Relaxed crystal structures

Rb2SeCl6 (Fm-3m), relaxed in PBE:
{"group": "Fm-3m", "cell": {"a": 10.331}, "sites": [["Rb", "8c", 0.25, 0.25, 0.25], ["Se", "4a", 0, 0, 0], ["Cl", "24e", 0.2357, 0, 0]]}

Cs2SeCl6 (Fm-3m), relaxed in PBE:
{"group": "Fm-3m", "cell": {"a": 10.664}, "sites": [["Cs", "8c", 0.25, 0.25, 0.25], ["Se", "4a", 0, 0, 0], ["Cl", "24e", 0.2288, 0, 0]]}

GaSeCl (Pnnm), relaxed in PBE:
{"group": "Pnnm", "cell": {"a": 5.617, "b": 16.867, "c": 3.87}, "sites": [["Ga", "4g", 0.4391, 0.3052, 0], ["Se", "4g", 0.2119, 0.1805, 0], ["Cl", "4g", 0.2156, 0.4102, 0]]}

BiSeCl (Pnma), relaxed in PBE:
{"group": "Pnma", "cell": {"a": 7.631, "b": 4.057, "c": 12.412}, "sites": [["Bi", "4c", 0.0976, 0.25, 0.1288], ["Se", "4c", 0.7851, 0.25, 0.0165], ["Cl", "4c", 0.5844, 0.25, 0.7587]]}

Ba2SeCl2 (P-3m1), relaxed in PBE:
{"group": "P-3m1", "cell": {"a": 4.948, "c": 8.205}, "sites": [["Ba", "2d", "1/3", "2/3", 0.2245], ["Cl", "2d", "1/3", "2/3", 0.6297], ["Se", "1a", 0, 0, 0]]}

Sr2SeCl2 (P-3m1), relaxed in PBE:
{"group": "P-3m1", "cell": {"a": 4.49, "c": 9.209}, "sites": [["Sr", "2d", "1/3", "2/3", 0.1972], ["Cl", "2d", "1/3", "2/3", 0.6572], ["Se", "1a", 0, 0, 0]]}

Sr3SeCl4 (R-3m), relaxed in PBE:
{"group": "R-3m", "cell": {"a": 4.737, "c": 36.743}, "sites": [["Se", "3a", 0, 0, 0], ["Sr", "3b", 0, 0, 0.5], ["Sr", "6c", 0, 0, 0.2858], ["Cl", "6c", 0, 0, 0.4115], ["Cl", "6c", 0, 0, 0.198]]}

Sr7Se2Cl10 (C2/m), relaxed in PBE:
{"group": "C2/m", "cell": {"a": 18.706, "b": 4.554, "c": 14.997, "beta": 76.45}, "sites": [["Sr", "2d", 0, 0.5, 0.5], ["Sr", "4i", 0.3574, 0, -0.0178], ["Sr", "4i", 0.1994, 0, 0.2554], ["Sr", "4i", 0.9069, 0, 0.2311], ["Se", "4i", 0.7773, 0, 0.1169], ["Cl", "4i", 0.6427, 0, 0.3713], ["Cl", "4i", 0.0906, 0, 0.1442], ["Cl", "4i", 0.3274, 0, 0.3302], ["Cl", "4i", 0.4562, 0, 0.1103], ["Cl", "4i", -0.0265, 0, 0.3895]]}

Ba3SeCl4 (I4/mcm), relaxed in PBE:
{"group": "I4/mcm", "cell": {"a": 8.655, "c": 13.283}, "sites": [["Ba", "4a", 0, 0, 0.25], ["Ba", "8h", 0.159, 0.659, 0], ["Se", "4c", 0, 0, 0], ["Cl", "16l", 0.1497, 0.6497, 0.6476]]}

Sr3SeCl4 (P21/m), relaxed in PBE:
{"group": "P2_1/m", "cell": {"a": 7.957, "b": 4.666, "c": 13.393, "beta": 100.04}, "sites": [["Se", "2e", 0.0466, 0.75, 0.158], ["Sr", "2e", 0.8036, 0.25, 0.0487], ["Sr", "2e", 0.311, 0.25, 0.259], ["Sr", "2e", 0.8543, 0.75, 0.3516], ["Cl", "2e", 0.4788, 0.75, 0.3682], ["Cl", "2e", 0.3731, 0.25, 0.0484], ["Cl", "2e", 0.0911, 0.25, 0.4204], ["Cl", "2e", 0.6961, 0.25, 0.2466]]}

LaSeCl (Pnma), relaxed in PBE:
{"group": "Pnma", "cell": {"a": 7.663, "b": 4.37, "c": 9.166}, "sites": [["La", "4c", 0.2405, 0.25, 0.1312], ["Cl", "4c", 0.1352, 0.25, 0.4399], ["Se", "4c", 0.0405, 0.25, 0.8287]]}

Ba7Se2Cl10 (C2/m), relaxed in PBE:
{"group": "C2/m", "cell": {"a": 18.386, "b": 4.961, "c": 15.634, "beta": 76.8}, "sites": [["Ba", "2d", 0, 0.5, 0.5], ["Ba", "4i", 0.3575, 0, -0.0147], ["Ba", "4i", 0.1979, 0, 0.2715], ["Ba", "4i", 0.9199, 0, 0.2292], ["Se", "4i", 0.7797, 0, 0.1251], ["Cl", "4i", 0.6618, 0, 0.3905], ["Cl", "4i", 0.0975, 0, 0.1383], ["Cl", "4i", 0.3474, 0, 0.3342], ["Cl", "4i", 0.466, 0, 0.1113], ["Cl", "4i", 0.0118, 0, 0.3764]]}
